Relaxed surfaces of CoO2 (Pnnm)

Miller indices refer to the conventional cell with roughly a = 4.1 Å, b = 4.3 Å, c = 2.8 Å. A slab's termination, or an adsorbate's site, needn't be the most stable one. Unless it was free, the lattice is the bulk crystal's, which may come from another functional.

A (110) slab (8 Co and 16 O atoms, net moment 11.9 μB), relaxed in r2SCAN with the first 10 atoms held:
24
Lattice="2.8291 0 0 0 5.9878 0 0 0 24.9716" pbc="T T F"
Co 1.415 2.665 10.17
Co 0 5.659 10.17
O 1.415 0.84 10.34
O 0 2.771 11.346
O 0 5.388 11.983
O 1.415 1.331 12.989
Co 0 2.5 13.159
Co 1.415 5.494 13.159
O 1.415 3.669 13.33
O 0 5.6 14.336
O 1.415 1.52 6.641
O 1.415 3.935 6.744
Co 0 2.713 7.04
Co 1.415 5.734 7.23
O 0 5.821 8.357
O 0 2.599 8.93
O 1.415 4.485 10.004
O 0 2.061 14.981
O 1.415 4.055 15.742
Co 1.415 2.292 16.128
Co 0 5.167 16.135
O 1.415 0.37 16.528
O 0 2.777 17.393
O 0 4.097 17.73

A (110) slab (8 Co and 16 O atoms, net moment 8 μB), relaxed in r2SCAN:
24
Lattice="2.8291 0 0 0 5.9878 0 0 0 25.3407" pbc="T T F"
O 0 5.725 6.987
O 1.415 1.678 7.902
Co 1.415 5.814 8.139
O 1.415 3.953 8.191
Co 0 2.799 8.277
O 0 5.905 9.328
O 0 2.534 10.02
O 1.415 4.483 10.973
Co 0 5.658 11.149
Co 1.415 2.67 11.206
O 1.415 0.839 11.327
O 0 2.776 12.379
O 0 5.383 12.962
O 1.415 1.332 14.013
Co 1.415 5.489 14.135
Co 0 2.501 14.191
O 1.415 3.676 14.368
O 0 5.625 15.32
O 0 2.254 16.013
O 1.415 4.205 17.149
Co 0 5.359 17.064
Co 1.415 2.345 17.202
O 1.415 0.493 17.439
O 0 2.434 18.354

A (120) slab (24 Co and 48 O atoms, net moment 33.2 μB), relaxed in r2SCAN:
72
Lattice="2.8291 0 0 0 18.6201 0 0 0 25.5556" pbc="T T F"
O 1.415 17.201 7.173
O 1.415 8.436 7.578
O 0 4.125 7.738
Co 1.415 0.245 7.8
Co 0 16.143 7.832
O 0 1.422 7.869
O 1.415 6.214 7.986
Co 0 7.432 8.044
O 1.415 14.989 8
O 0 12.685 8.1
O 0 11.328 8.259
Co 1.415 4.544 8.812
Co 1.415 13.556 9.116
O 1.415 2.865 9.558
O 0 16.857 9.639
Co 0 1.716 9.747
O 1.415 0.431 9.807
O 0 7.7 9.792
O 0 5.05 9.9
O 1.415 9.801 10.085
Co 0 10.979 10.102
O 1.415 12.124 10.127
O 0 14.247 10.074
Co 1.415 17.348 10.76
Co 1.415 8.152 10.899
O 0 1.9 11.543
O 1.415 6.452 11.582
O 1.415 15.728 11.644
Co 0 5.279 11.715
O 1.415 4.099 11.839
O 0 17.881 11.82
O 0 11.147 11.928
Co 0 14.561 11.905
O 0 8.609 11.996
O 1.415 13.396 12.166
Co 1.415 2.426 12.596
Co 1.415 11.708 12.96
O 1.415 0.738 13.389
O 0 2.987 13.628
O 0 5.525 13.56
O 1.415 10.035 13.717
O 0 14.874 13.736
Co 0 18.193 13.651
Co 0 8.855 13.84
O 1.415 17.026 13.912
O 1.415 7.682 13.973
O 0 12.234 14.012
Co 1.415 5.982 14.656
Co 1.415 15.406 14.796
O 1.415 2.01 15.428
Co 0 3.155 15.454
O 1.415 4.333 15.47
O 0 18.507 15.482
O 0 9.084 15.656
O 1.415 13.703 15.749
O 0 6.434 15.764
Co 0 12.419 15.808
O 0 15.897 15.917
O 1.415 11.269 15.998
Co 1.415 0.578 16.44
Co 1.415 9.59 16.744
O 0 2.806 17.296
O 0 1.449 17.456
Co 0 6.702 17.512
O 1.415 7.92 17.57
O 1.415 17.765 17.555
O 0 12.712 17.687
Co 0 16.611 17.723
O 0 10.009 17.818
Co 1.415 13.889 17.756
O 1.415 5.698 17.978
O 1.415 15.554 18.383

A (210) slab (12 Co and 24 O atoms, net moment 15.8 μB), relaxed in r2SCAN with the first 16 atoms held:
36
Lattice="2.8291 0 0 0 9.6223 0 0 0 25.9274" pbc="T T F"
O 1.415 2.463 10.73
O 0 6.632 11.035
Co 0 3.521 11.256
O 0 0.411 11.477
O 1.415 4.579 11.781
Co 1.415 6.367 12.186
O 1.415 8.155 12.591
O 0 2.701 12.895
Co 0 9.213 13.116
O 0 6.102 13.337
O 1.415 0.648 13.641
Co 1.415 2.436 14.046
O 1.415 4.224 14.451
O 0 8.392 14.755
Co 0 5.282 14.976
O 0 2.171 15.197
O 1.415 0.838 6.868
O 0 4.961 7.312
Co 0 1.718 7.553
O 1.415 2.888 7.821
Co 1.415 4.647 8.424
O 1.415 6.483 8.786
O 0 0.981 9.179
Co 0 7.437 9.476
O 0 4.332 9.583
O 1.415 8.56 9.772
Co 1.415 0.692 10.337
O 1.415 6.331 15.476
Co 1.415 8.092 15.928
O 1.415 0.226 16.537
O 0 4.551 16.68
Co 0 1.345 16.851
O 0 7.775 17.038
O 1.415 2.349 17.511
Co 1.415 4.147 17.818
O 0 4.229 18.919

A (100) slab (6 Co and 12 O atoms, net moment 7.6 μB), relaxed in r2SCAN:
18
Lattice="2.8291 0 0 0 4.3488 0 0 0 26.1644" pbc="T T F"
O 1.415 3.697 6.93
Co 0 4.278 7.877
O 1.415 0.975 8.504
O 0 3.031 9.143
Co 1.415 2.136 9.94
O 0 1.241 10.707
O 1.415 3.433 11.236
Co 0 4.303 12.035
O 1.415 0.823 12.834
O 0 2.998 13.33
Co 1.415 2.129 14.13
O 0 1.259 14.928
O 1.415 3.415 15.458
Co 0 4.31 16.225
O 1.415 0.857 17.021
O 0 3.15 17.661
Co 1.415 2.103 18.287
O 0 1.523 19.234
